Relaxed structures from a DFT study of O at the asymmetric 61.9° grain boundary (1 -5 5)/(-7 -1 1) (Σ17) in fluorite CoSi2

They can include metastable forms and reference structures, such as a clean host or a free molecule. Learned potentials proposed many of the starting structures, and made any amorphous part.

A form of the boundary (Co78O8Si156), relaxed in r2SCAN:
242
Lattice="7.5173 0 -0.001 1.8793 13.4211 0.0084 -3.9895 6.4516 29.8163" pbc="T T T"
Si 3.763 1.321 0.248
Si 7.516 1.322 0.242
Co 1.88 2.696 0.424
Co 5.638 2.688 0.431
Si 3.761 4.023 0.717
Si 7.512 4.025 0.719
Si 3.763 6.585 0.97
Si 7.517 6.586 0.977
Co 1.883 7.898 1.012
Co 5.641 7.905 1.017
Si 3.763 9.2 1.242
Si 7.522 9.204 1.252
Si 3.764 11.719 1.684
Si 7.523 11.732 1.678
Co 1.883 13.029 1.862
Co 5.641 13.026 1.858
Si 1.88 0.961 1.953
Si 5.643 0.989 2.002
Si 1.878 3.823 2.429
Si 5.638 3.775 2.459
Co 3.761 5.205 2.879
Co 7.507 5.204 2.89
Si 1.872 6.512 2.86
Si 5.631 6.518 2.859
Si 1.878 9.004 2.902
Si 5.657 9.008 2.914
Co 3.758 10.044 3.534
Co 7.534 10.089 3.529
Si 1.878 11.53 3.556
Si 5.664 11.523 3.551
Si 1.915 14.163 3.832
Si 5.6 14.167 3.829
Co 1.881 2.091 3.916
Co 5.634 2.045 4.046
Si -0.022 3.319 4.18
Si 3.784 3.327 4.175
Si 3.743 6.736 4.608
Si 7.502 6.744 4.614
Co 1.858 8.035 4.874
Co 5.617 8.029 4.883
Si 3.775 11.374 5.284
Si 7.576 11.304 5.438
Si 7.512 13.86 5.51
Co 1.963 12.597 5.605
Co 5.702 12.59 5.637
Si 1.882 3.632 5.652
Si 3.852 14.119 5.707
Si 5.635 3.546 5.842
Co -0.005 4.888 5.825
Co 3.737 4.888 5.835
Si 3.704 8.999 6.068
Si 7.504 8.981 6.117
Si 1.866 6.191 6.297
Si 5.619 6.155 6.274
O 1.962 2.25 6.729
O 1.058 13.968 6.812
Si 5.399 10.766 7.063
Si 2.064 10.932 7.243
Co 3.853 12.554 7.322
Co 5.585 8.564 7.428
Co 1.858 8.556 7.463
Si 5.901 13.304 7.759
O 6.301 14.911 7.912
Si 5.638 2.669 7.971
Si 0.076 4.628 8.102
Si 3.605 4.639 8.124
Si 2.138 13.898 8.096
Si 1.763 2.837 8.344
O 7.1 12.423 8.455
Si 1.825 6.459 8.71
Si 5.57 6.53 8.655
Si -0.06 8.235 8.906
Si 3.7 8.275 8.944
Co -0.149 2.435 9.312
Co 2.327 12.02 9.273
Si 1.746 9.881 9.431
Si 5.586 9.91 9.414
Co 3.643 2.569 9.453
Si 4.43 12.036 9.546
Co 5.573 4.299 9.599
Co -0.09 6.106 9.896
Co 3.728 6.142 9.916
Si 0.153 11.922 9.964
Si 1.679 13.83 10.472
Si 5.494 13.898 10.54
Co 3.648 9.903 10.647
Co -0.121 9.753 10.679
Si 3.625 15.591 10.74
Si 7.417 15.563 10.752
Si -0.025 4.056 11.02
Si 3.584 4.097 11.061
Si 1.797 5.882 11.318
Si 5.555 5.969 11.362
Si 3.663 7.765 11.643
Co 3.562 13.424 11.552
Si -0.097 7.689 11.674
Co 7.345 13.477 11.653
Si 1.773 9.562 12.066
Si 5.514 9.574 12.063
Co 5.547 3.828 12.231
Co 1.763 3.767 12.34
Si -0.136 11.324 12.481
Si 3.627 11.346 12.484
Si 1.731 13.214 12.948
Si 5.451 13.205 12.931
Co 1.794 7.46 12.97
Co 5.532 7.494 13.001
Si 3.617 15.052 13.267
Si 7.389 15.113 13.278
Si -0.128 3.505 13.614
Si 3.665 3.501 13.6
Co 1.751 11.102 13.796
Co 5.508 11.111 13.799
Si 5.54 5.379 13.949
Si 1.782 5.37 13.963
Si -0.096 7.205 14.303
Si 3.658 7.201 14.31
Co 1.734 14.818 14.566
Co 5.507 14.806 14.552
Si 1.772 9.004 14.708
Si 5.529 9.023 14.72
Si -0.126 10.869 15.101
Si 3.631 10.887 15.114
Co -0.104 5.085 15.269
Co 3.669 5.074 15.255
Si 1.745 12.69 15.511
Si 5.499 12.687 15.518
Si -0.137 14.513 15.872
Si 3.621 14.522 15.858
Co -0.105 8.781 16.022
Co 3.652 8.79 16.025
Si 1.738 16.391 16.221
Si 5.531 16.387 16.207
Si -1.986 4.779 16.543
Si 1.786 4.84 16.554
Co -0.128 12.398 16.82
Si -0.048 6.687 16.89
Si 3.672 6.677 16.873
Co 3.609 12.432 16.851
Si 1.776 8.546 17.337
Si 5.539 8.568 17.34
Co 3.64 16.124 17.481
Co -0.144 16.064 17.59
Si -0.111 10.318 17.758
Si 3.63 10.33 17.755
Si 5.5 12.203 18.147
Co -1.942 6.415 18.168
Si 1.74 12.127 18.179
Co 1.841 6.468 18.269
Si -0.152 13.923 18.459
Si 3.606 14.01 18.503
Si 1.819 15.795 18.76
Si 5.428 15.836 18.801
Si -2.014 4.329 19.069
Si 1.778 4.3 19.081
Co 5.524 10.138 19.142
Co 1.755 9.989 19.174
Si -0.09 5.994 19.281
Si 3.724 6.062 19.349
Si 5.25 7.97 19.857
Co 1.675 13.75 19.905
Co 5.493 13.786 19.925
Co -0.17 15.593 20.222
Si 0.973 7.856 20.275
Si -0.183 9.982 20.407
Si 3.657 10.011 20.39
Co 1.76 17.323 20.368
Co 3.077 7.872 20.548
Co 5.552 17.457 20.509
Si 1.703 11.616 20.877
Si 5.463 11.657 20.915
Si 3.578 13.433 21.112
Si -0.167 13.362 21.166
O -1.697 7.468 21.366
Si 3.64 17.055 21.477
Si 3.265 5.994 21.725
Si 1.799 15.253 21.697
Si 5.328 15.264 21.719
Si -0.235 17.223 21.85
O -0.897 4.981 21.909
Si -0.498 6.588 22.062
Co -0.182 11.328 22.393
Co 3.545 11.336 22.358
Co 1.551 7.338 22.499
Si 3.339 8.96 22.578
Si 0.004 9.126 22.758
O 4.345 5.924 23.009
O 3.441 17.641 23.092
Si -0.216 13.737 23.547
Si 3.537 13.701 23.524
Si -2.101 10.911 23.704
Si 1.699 10.893 23.753
Co 1.666 15.004 23.986
Co 5.408 15.004 23.996
Si -0.232 16.345 23.979
Si 1.551 5.773 24.114
Co -0.299 7.302 24.184
Co 3.44 7.295 24.216
Si 3.521 16.26 24.169
Si -2.108 6.032 24.311
Si -2.173 8.588 24.383
Si 1.628 8.518 24.537
Co -0.213 11.863 24.938
Co 3.545 11.857 24.947
Si -2.099 13.148 25.207
Si 1.66 13.155 25.213
Si 1.62 16.565 25.646
Si 5.425 16.573 25.641
Co -0.231 17.847 25.775
Co 3.522 17.801 25.905
Si -0.197 5.725 25.992
Si 3.488 5.729 25.989
Si -0.261 8.369 26.27
Si 3.526 8.362 26.265
Co -2.131 9.803 26.293
Co 1.645 9.848 26.287
Si -0.254 10.883 26.907
Si 3.525 10.888 26.919
Co -2.104 14.688 26.931
Co 1.642 14.687 26.942
Si -0.228 13.373 26.962
Si 3.531 13.38 26.961
Si -0.235 16.116 27.362
Si 3.526 16.069 27.392
Si -0.24 18.903 27.819
Si 3.523 18.931 27.868
Co -0.238 6.865 27.963
Co 3.52 6.863 27.96
Si -2.12 8.16 28.143
Si 1.639 8.173 28.137
Si -2.118 10.687 28.569
Si 1.64 10.691 28.579
Co -0.238 11.987 28.804
Co 3.52 11.993 28.809
Si -2.114 13.306 28.844
Si 1.64 13.307 28.851
Si -2.109 15.866 29.102
Si 1.642 15.868 29.104
Co -0.235 17.204 29.39
Co 3.523 17.196 29.398
Si -2.113 18.569 29.579
Si 1.64 18.57 29.573

A form of the boundary (Co78O8Si156), relaxed in r2SCAN:
242
Lattice="7.5173 0 0 1.8793 13.4211 -0.0096 -3.6529 4.9803 29.9441" pbc="T T T"
Si 3.762 1.299 0.185
Si 7.522 1.296 0.178
Co 1.879 2.609 0.339
Co 5.644 2.62 0.348
Si 3.754 3.93 0.485
Si 7.521 3.945 0.54
Si 3.758 6.588 0.882
Si 7.526 6.583 0.907
Co 1.88 7.902 1.148
Co 5.643 7.894 1.183
Si 3.757 9.213 1.316
Si 7.521 9.222 1.342
Si 7.529 11.829 1.72
Si 3.763 11.871 1.664
Co 1.88 13.15 1.896
Co 5.649 13.141 1.894
Si 1.883 1.043 2.035
Si 5.641 1.031 1.992
Si 1.88 3.647 2.385
Si 5.653 3.69 2.369
Co 3.749 4.986 2.496
Co 7.54 5.024 2.602
Si 5.657 6.325 2.825
Si 1.869 6.362 2.823
Si 5.655 8.946 3.222
Si 1.884 8.961 3.197
Co 3.748 10.329 3.327
Co 7.53 10.261 3.448
Si 1.868 11.599 3.607
Si 5.668 11.611 3.612
Si 3.783 0.737 3.941
Si 0.009 0.729 3.954
Co 5.642 2.056 4.014
Co 1.899 2.024 4.119
Si 0.006 3.357 4.16
Si 3.76 3.408 4.183
Si 3.748 6.008 4.404
Si 7.529 6.049 4.641
Si 3.809 8.784 4.92
Co 5.591 7.359 4.985
Co 1.934 7.454 5.019
Si 7.49 8.683 5.172
Si 3.831 11.444 5.321
Si 7.491 11.32 5.472
Co 5.686 12.69 5.766
Si 7.533 14.052 5.797
Si 5.541 3.211 5.939
Co 1.9 12.531 5.872
Si 3.821 13.993 5.88
Si 1.99 3.22 6.048
Co 0.01 4.282 6.191
Co 3.769 4.635 6.172
O 4.301 9.959 6.204
Si 1.722 5.663 6.444
Si 5.828 5.636 6.468
Si 3.802 7.015 6.618
Si 5.916 9.823 6.969
Si 1.836 14.061 7.477
Co 1.87 7.553 7.718
Co 5.784 7.64 7.697
Si 2.156 11.334 7.676
Si 5.968 13.705 7.747
Co 5.735 1.979 7.753
O 1.838 9.715 7.946
Si 1.984 2.018 8.164
Si 3.916 3.805 8.256
Si 0.05 3.802 8.369
O 3.638 11.568 8.393
Co 5.745 11.506 8.483
Si 1.902 5.637 8.981
Si 5.736 5.748 8.952
Si 3.846 7.441 9.112
Si 0.039 7.432 9.172
O 1.351 11.836 9.169
Co 0.087 1.731 9.411
Co 3.851 1.81 9.377
Si 5.729 9.295 9.406
Si 1.911 9.072 9.537
Co 5.719 3.559 9.808
Si 7.406 11.204 9.923
Si 4.046 11.157 9.987
Co 3.839 5.336 10.104
Co 0.033 5.327 10.194
Si 5.708 13.065 10.285
Si 1.884 13.09 10.381
Co 3.802 9.067 10.698
Si 7.58 14.789 10.693
Si 3.851 14.869 10.717
Co 0.067 9.085 10.762
Si 0.154 3.252 11.166
Si 3.735 3.283 11.161
Si 1.949 5.105 11.508
Co 3.784 12.72 11.526
Si 5.679 5.2 11.553
Co 7.52 12.74 11.633
Si 0.055 6.994 11.82
Si 3.818 6.985 11.792
Si 1.941 8.811 12.148
Si 5.688 8.816 12.101
Co 5.694 3.039 12.325
Co 1.95 2.982 12.452
Si 0.046 10.62 12.513
Si 3.802 10.607 12.517
Si 1.915 12.468 12.898
Si 5.645 12.471 12.913
Co 1.947 6.725 13.105
Co 5.687 6.762 13.132
Si 3.807 14.273 13.29
Si 7.565 14.335 13.285
Si 0.032 2.738 13.691
Si 3.847 2.741 13.703
Co 1.935 10.366 13.813
Co 5.673 10.354 13.815
Si 1.942 4.616 14.07
Si 5.695 4.619 14.051
Si 0.06 6.459 14.428
Si 3.816 6.452 14.432
Co 1.914 14.042 14.591
Co 5.697 14.043 14.602
Si 1.939 8.279 14.799
Si 5.696 8.29 14.834
Si 0.048 10.112 15.101
Si 3.805 10.123 15.136
Co 0.047 4.359 15.332
Co 3.83 4.359 15.344
Si 1.928 11.949 15.502
Si 5.684 11.942 15.507
Si 0.048 13.782 15.883
Si 3.802 13.785 15.864
Co 0.07 8.047 16.119
Co 3.809 8.035 16.121
Si 1.897 15.661 16.231
Si 5.711 15.663 16.244
Si -1.821 4.066 16.65
Si 1.936 4.129 16.645
Co 0.057 11.639 16.803
Co 3.796 11.677 16.83
Si 0.098 5.931 17.022
Si 3.829 5.933 17.036
Si 1.941 7.794 17.417
Si 5.698 7.781 17.422
Co 3.794 15.42 17.482
Co 0.05 15.362 17.609
Si 0.056 9.585 17.833
Si 3.803 9.591 17.786
Si 1.926 11.416 18.142
Si 5.689 11.407 18.115
Co -1.777 5.661 18.301
Co 1.96 5.682 18.409
Si 0.065 13.201 18.381
Si 3.795 13.296 18.426
Si 2.009 15.119 18.774
Si 5.59 15.15 18.768
Si 1.893 3.533 19.218
Si -1.836 3.612 19.242
Co 1.942 9.335 19.236
Co 5.677 9.317 19.172
Si 0.036 5.337 19.65
Si 3.859 5.312 19.553
Co 5.711 13.075 19.74
Co 1.905 13.066 19.831
Si 1.697 7.244 19.947
Si -1.662 7.197 20.011
Co 0.025 14.842 20.126
Si 3.833 9.329 20.397
Si 0.014 9.107 20.528
Co 5.656 16.671 20.524
Co 1.893 16.592 20.557
O 4.392 6.565 20.765
Si 1.897 10.961 20.823
Si 5.705 10.97 20.762
Si 0.008 12.653 20.983
Si 3.841 12.764 20.953
O 2.106 6.833 21.541
Co -0.001 6.895 21.452
Si 5.694 14.599 21.566
Si 1.827 14.596 21.678
Si 3.759 16.384 21.77
O 3.906 8.686 21.988
Si -0.224 4.696 22.188
Co -0.041 10.761 22.237
Co 3.873 10.848 22.216
Co 0.009 16.423 22.181
Si 3.588 7.067 22.259
Si 3.908 4.34 22.458
Si -0.172 8.578 22.965
Si 1.942 11.386 23.316
Si 4.022 12.738 23.49
Si -0.084 12.765 23.466
O 1.443 8.443 23.731
Co 5.734 14.12 23.744
Co 1.974 13.767 23.763
Si 3.754 15.181 23.887
Si 0.202 15.19 23.995
Si -1.789 4.349 24.138
Si 1.923 4.408 24.054
Co 3.844 5.87 24.063
Co 0.058 5.712 24.169
Si -1.748 7.082 24.463
Si 1.913 6.958 24.613
Si -1.746 9.719 24.762
Co 3.809 10.948 24.915
Co 0.153 11.043 24.95
Si 1.935 9.617 25.014
Si -1.786 12.353 25.294
Si 1.995 12.394 25.53
Si 1.983 14.994 25.752
Si 5.737 15.045 25.775
Co 3.844 16.377 25.815
Co 0.102 16.345 25.921
Si 1.961 17.664 25.994
Si 5.735 17.672 25.98
Si 0.075 6.79 26.323
Si 3.876 6.802 26.328
Co -1.786 8.141 26.487
Co 1.996 8.072 26.607
Si 3.86 9.441 26.738
Si 0.089 9.456 26.713
Si 3.875 12.04 27.111
Si 0.087 12.076 27.11
Co -1.796 13.377 27.333
Co 1.995 13.415 27.438
Si 3.864 14.755 27.549
Si 0.091 14.712 27.565
Si 0.103 17.37 27.942
Si 3.86 17.358 27.9
Co 0.095 5.261 28.041
Co 3.864 5.252 28.039
Si -1.785 6.572 28.214
Si 1.981 6.531 28.27
Si -1.777 9.179 28.593
Si 1.987 9.188 28.618
Co 0.101 10.507 28.752
Co 3.864 10.499 28.786
Si -1.783 11.818 29.027
Si 1.985 11.813 29.052
Si -1.777 14.457 29.394
Si 1.989 14.471 29.45
Co 0.1 15.782 29.586
Co 3.865 15.793 29.596
Si 1.981 17.102 29.749
Si -1.778 17.106 29.757

A form of the boundary (Co78O8Si156), relaxed in r2SCAN:
242
Lattice="7.5173 0 -0.0016 1.8793 13.4211 -0.0018 -3.5561 4.7424 29.8564" pbc="T T T"
Si 3.764 1.314 0.19
Si 7.52 1.311 0.186
Co 1.884 2.628 0.367
Co 5.64 2.64 0.367
Si 3.758 3.952 0.537
Si 7.521 3.954 0.556
Si 3.758 6.585 0.909
Si 7.521 6.58 0.914
Co 1.876 7.897 1.133
Co 5.641 7.891 1.143
Si 3.754 9.209 1.295
Si 7.516 9.222 1.313
Si 3.763 11.845 1.65
Si 7.525 11.837 1.668
Co 1.886 13.139 1.872
Co 5.64 13.135 1.869
Si 1.883 1.035 2.027
Si 5.641 1.023 1.984
Si 1.889 3.658 2.411
Si 5.651 3.699 2.395
Co 3.75 5.019 2.586
Co 7.542 5.031 2.622
Si 5.654 6.347 2.832
Si 1.872 6.371 2.831
Si 1.862 8.972 3.162
Si 5.636 8.96 3.175
Co 3.729 10.288 3.328
Co 7.514 10.295 3.386
Si 1.866 11.589 3.569
Si 5.646 11.603 3.569
Si 0.017 0.705 3.931
Si 3.79 0.734 3.915
Co 5.669 2.031 4.013
Co 1.893 2.004 4.105
Si 0.017 3.339 4.164
Si 3.783 3.341 4.177
Si 3.741 6.054 4.536
Si 7.525 6.117 4.633
Co 5.635 7.426 4.941
Co 1.827 7.528 5.005
Si 3.81 8.743 4.996
Si 7.454 8.752 5.06
Si 3.836 11.431 5.282
Si 7.483 11.336 5.42
Co 5.679 12.683 5.722
Co 1.909 12.502 5.829
Si 7.541 14.021 5.775
Si 3.818 13.974 5.858
Si 1.938 3.179 6.035
Si 5.656 3.168 5.972
Co 0.03 4.403 6.123
Co 3.806 4.455 6.14
O 4.303 9.985 6.2
Si 1.883 5.614 6.428
Si 5.698 5.684 6.371
Co 3.696 7.062 6.572
Si 5.918 9.717 6.914
Si 1.748 8.028 7.188
Si 1.832 13.996 7.454
Si 2.187 11.34 7.62
Co 5.872 7.589 7.677
Si 5.974 13.615 7.73
Co 5.714 1.855 7.761
O 1.847 9.662 7.869
Si 1.984 1.93 8.157
Si -0.014 3.615 8.223
Si 3.994 3.655 8.211
O 3.665 11.47 8.348
Co 5.786 11.408 8.438
Si 1.99 5.428 8.847
Si 5.81 5.658 8.861
Si 3.937 7.355 8.917
Si 0.17 7.361 9.037
O 1.387 11.727 9.123
Co 0.089 1.62 9.392
Co 3.842 1.706 9.371
Si 5.794 9.196 9.368
Si 1.968 9.021 9.599
Co 5.755 3.47 9.772
Si 4.086 11.053 9.94
Si 7.435 11.106 9.885
Co 3.895 5.267 10.014
Co 0.13 5.231 10.054
Si 5.733 12.963 10.254
Si 1.913 12.987 10.358
Co 3.854 8.948 10.627
Co 0.121 8.973 10.715
Si 7.589 14.684 10.663
Si 3.86 14.76 10.694
Si 0.193 3.172 11.116
Si 3.776 3.203 11.116
Si 2.005 5.001 11.435
Si 5.751 5.101 11.471
Co 3.812 12.6 11.487
Co 7.551 12.624 11.592
Si 3.877 6.873 11.729
Si 0.111 6.87 11.758
Si 5.736 8.698 12.046
Si 1.993 8.695 12.131
Co 5.737 2.946 12.278
Co 1.985 2.887 12.405
Si 0.091 10.507 12.474
Si 3.846 10.492 12.473
Si 1.946 12.362 12.865
Si 5.677 12.363 12.87
Co 2 6.607 13.043
Co 5.745 6.642 13.071
Si 3.846 14.172 13.242
Si 7.603 14.231 13.238
Si 0.072 2.633 13.641
Si 3.887 2.634 13.648
Co 5.716 10.239 13.763
Co 1.978 10.26 13.777
Si 1.992 4.511 14.02
Si 5.746 4.51 14.003
Si 0.113 6.347 14.374
Si 3.869 6.337 14.371
Co 1.954 13.939 14.542
Co 5.735 13.935 14.551
Si 1.985 8.164 14.744
Si 5.747 8.174 14.776
Si 0.093 9.99 15.077
Si 3.856 10 15.109
Co 0.106 4.229 15.302
Co 3.887 4.224 15.311
Si 1.971 11.826 15.482
Si 5.728 11.817 15.479
Si 0.095 13.653 15.85
Si 3.849 13.653 15.833
Co 0.125 7.925 16.09
Co 3.862 7.903 16.076
Si 1.953 15.53 16.205
Si 5.769 15.531 16.212
Si -1.762 3.933 16.615
Si 1.995 3.992 16.611
Co 0.095 11.522 16.782
Co 3.841 11.556 16.81
Si 0.164 5.8 16.983
Si 3.895 5.802 16.988
Si 1.995 7.671 17.38
Si 5.749 7.657 17.379
Co 3.855 15.277 17.448
Co 0.103 15.218 17.575
Si 3.847 9.469 17.722
Si 0.104 9.465 17.807
Si 1.964 11.291 18.124
Si 5.729 11.293 18.095
Co -1.71 5.54 18.261
Co 2.029 5.564 18.366
Si 0.089 13.063 18.382
Si 3.835 13.163 18.418
Si 2.065 14.961 18.737
Si 5.647 14.991 18.737
Co 5.72 9.19 19.138
Si 1.98 3.403 19.159
Si -1.748 3.479 19.19
Co 1.986 9.215 19.226
Si 3.927 5.177 19.495
Si 0.108 5.2 19.599
Co 1.946 12.897 19.839
Co 5.711 12.932 19.799
Si 1.755 7.111 19.913
Si -1.595 7.058 19.968
Co 0.086 14.693 20.081
Si 3.872 9.143 20.254
Si 0.046 8.968 20.485
Co 1.999 16.457 20.482
Co 5.752 16.544 20.461
O 4.453 6.436 20.73
Si 5.671 10.803 20.816
Si 1.903 10.808 20.936
Si 0.03 12.506 20.992
Si 3.85 12.735 21.006
Co 0.055 6.756 21.415
O 2.175 6.694 21.505
Si 1.846 14.508 21.642
Si 5.855 14.548 21.63
Si 3.857 16.234 21.696
O 3.994 8.501 21.984
Si -0.134 4.548 22.123
Co 0.127 16.309 22.092
Si 3.654 6.823 22.233
Co -0.032 10.575 22.176
Si 4.008 4.168 22.399
Si 4.092 10.135 22.665
Si -0.078 8.446 22.939
Co 2.145 11.102 23.281
Si 3.957 12.55 23.425
Si 0.143 12.48 23.482
O 1.537 8.179 23.653
Co 2.035 13.708 23.713
Co 5.811 13.761 23.73
Si 3.902 14.985 23.818
Si 0.184 14.996 23.881
Si 2.023 4.189 23.995
Co 3.931 5.661 24.024
Si -1.701 4.143 24.078
Co 0.161 5.481 24.131
Si -1.643 6.828 24.433
Si 2.004 6.732 24.571
Si -1.613 9.411 24.793
Co 4.014 10.635 24.848
Si 2.03 9.421 24.857
Co 0.206 10.737 24.912
Si -1.684 12.046 25.22
Si 2.099 12.11 25.317
Si 2.057 14.823 25.676
Si 5.823 14.825 25.689
Co 3.948 16.159 25.748
Co 0.171 16.132 25.84
Si 2.051 17.43 25.938
Si 5.823 17.458 25.922
Si 0.194 6.56 26.284
Si 3.974 6.575 26.284
Co -1.673 7.869 26.467
Co 2.111 7.876 26.525
Si 0.204 9.204 26.678
Si 3.979 9.192 26.691
Si 0.186 11.817 27.021
Si 3.968 11.793 27.022
Co -1.701 13.132 27.231
Co 2.09 13.145 27.267
Si 3.951 14.506 27.442
Si 0.189 14.465 27.458
Si 3.958 17.128 27.826
Si 0.199 17.141 27.869
Co 0.2 5.028 27.984
Co 3.954 5.024 27.981
Si -1.685 6.326 28.185
Si 2.078 6.319 28.203
Si -1.676 8.942 28.54
Si 2.087 8.955 28.558
Co 0.199 10.273 28.71
Co 3.965 10.266 28.72
Si -1.681 11.584 28.939
Si 2.082 11.579 28.944
Si -1.681 14.209 29.297
Si 2.082 14.211 29.316
Co 0.2 15.524 29.486
Co 3.957 15.535 29.486
Si 2.076 16.85 29.663
Si -1.68 16.853 29.667

The guest in the perfect crystal (Co48OSi96), relaxed in r2SCAN:
145
Lattice="13.0204 0 0 -4.3401 12.2757 0 -4.3401 -6.1379 11.276" pbc="T T T"
Co 6.5 0.009 0.001
Si 8.68 0.77 -0.001
Si 6.518 2.308 0.003
Si 8.687 5.368 0
Co 4.346 6.162 0
Si 6.52 6.91 -0.001
Si 4.337 8.454 0
Co 6.508 9.207 0
O 2.718 1.537 0.939
Si 1.066 -0.815 1.877
Si 7.6 -0.755 1.882
Co 3.291 -0.075 1.927
Co 9.768 0.005 1.877
Si -1.08 0.765 1.873
Si 5.478 0.769 1.912
Si 9.779 2.303 1.877
Co -1.062 3.064 1.875
Co 5.451 3.089 1.89
Si 7.622 3.845 1.881
Si 1.084 3.888 1.901
Si -1.075 5.373 1.881
Si 5.442 5.394 1.88
Co 7.61 6.142 1.876
Co 1.094 6.16 1.882
Si -3.24 6.895 1.875
Si 3.262 6.922 1.877
Si 7.598 8.439 1.877
Si 1.091 8.452 1.883
Co -3.248 9.187 1.876
Co 3.257 9.225 1.879
Si -1.072 9.953 1.886
Si 5.431 9.981 1.876
Si 3.395 2.489 2.109
Co 0.019 0.008 3.748
Si 6.526 6.92 3.75
Co 6.52 9.218 3.75
Si 4.355 -0.78 3.777
Si 10.864 -0.759 3.752
Co 6.529 0.003 3.778
Si 2.187 0.768 3.814
Si 8.696 0.773 3.758
Si 0.013 2.306 3.764
Si 6.537 2.309 3.771
Co 2.182 3.088 3.782
Co 8.704 3.073 3.758
Si -2.15 3.837 3.757
Si 4.396 3.908 3.834
Si 2.176 5.394 3.77
Si 8.691 5.371 3.754
Co -2.16 6.135 3.758
Co 4.353 6.167 3.757
Si 0.005 6.906 3.761
Si -2.162 8.436 3.763
Si 4.347 8.459 3.756
Co 0.01 9.2 3.77
Si -4.331 9.976 3.751
Si 2.175 9.98 3.758
Co 1.092 -3.063 5.634
Co 7.598 -3.063 5.634
Si 3.261 -2.301 5.639
Si 9.769 -2.293 5.621
Si 1.093 -0.762 5.641
Si 7.612 -0.767 5.647
Co -3.238 0.004 5.632
Si -1.069 0.77 5.633
Si 5.437 0.774 5.643
Si -3.24 2.303 5.636
Co -1.073 3.07 5.64
Si 7.614 3.842 5.635
Si -1.081 5.37 5.64
Si 5.441 5.387 5.643
Co -5.415 6.143 5.623
Co 1.086 6.145 5.643
Si -3.246 6.911 5.631
Si 3.253 6.917 5.63
Si -5.417 8.444 5.626
Si 1.09 8.442 5.649
Co 3.271 -0.001 5.66
Si 3.265 2.303 5.66
Co 5.447 3.075 5.653
Si 1.089 3.847 5.654
Si 2.167 -3.834 7.519
Si 8.681 -3.838 7.509
Co -2.173 -3.064 7.491
Co 4.336 -3.068 7.52
Si 0.004 -2.302 7.511
Si 6.506 -2.297 7.504
Si -2.163 -0.763 7.513
Si 4.349 -0.771 7.53
Co 0.006 -0.002 7.518
Co 6.52 -0.001 7.518
Si -4.332 0.77 7.502
Si 2.175 0.768 7.526
Si 0.004 2.301 7.52
Si 6.524 2.294 7.522
Co -4.328 3.067 7.509
Co 2.173 3.069 7.529
Si -2.162 3.841 7.512
Si 4.337 3.824 7.508
Si -4.331 5.364 7.497
Si 2.164 5.37 7.517
Co -2.169 6.142 7.512
Co 4.331 6.137 7.499
Si -6.508 6.908 7.492
Si -0.002 6.909 7.516
Si -1.09 -3.832 9.339
Si 5.382 5.303 9.318
Si 5.422 -3.837 9.394
Co 1.079 -3.072 9.403
Co 7.589 -3.068 9.374
Si -3.258 -2.285 9.374
Si 3.254 -2.305 9.399
Si 1.088 -0.764 9.4
Si 7.603 -0.768 9.394
Co -3.253 0.011 9.382
Co 3.258 -0.007 9.402
Si -1.081 0.775 9.389
Si 5.43 0.752 9.396
Si -3.248 2.305 9.391
Si 3.252 2.292 9.402
Co 5.424 3.044 9.394
Co -1.083 3.076 9.394
Si -5.419 3.818 9.382
Si 1.087 3.84 9.398
Si -1.093 5.374 9.395
Co -5.424 6.124 9.37
Co 1.074 6.138 9.394
Si -3.255 6.905 9.388
Si 3.24 6.903 9.38
Si -2.297 -5.554 11.044
Si -4.381 -3.834 11.239
Co -2.194 -2.989 11.225
Co 4.35 -3.07 11.275
Si 6.518 -2.31 11.269
Si 0.031 -2.249 11.274
Si -2.17 -0.742 11.266
Co -6.499 -0.013 11.272
Si -4.333 0.76 11.269
Si -6.505 2.29 11.275
Co -4.336 3.052 11.269
Si -2.167 3.838 11.271
Si 4.336 3.817 11.272
Si -4.327 5.324 11.251
Si 2.155 5.366 11.271
Co 4.327 6.122 11.261
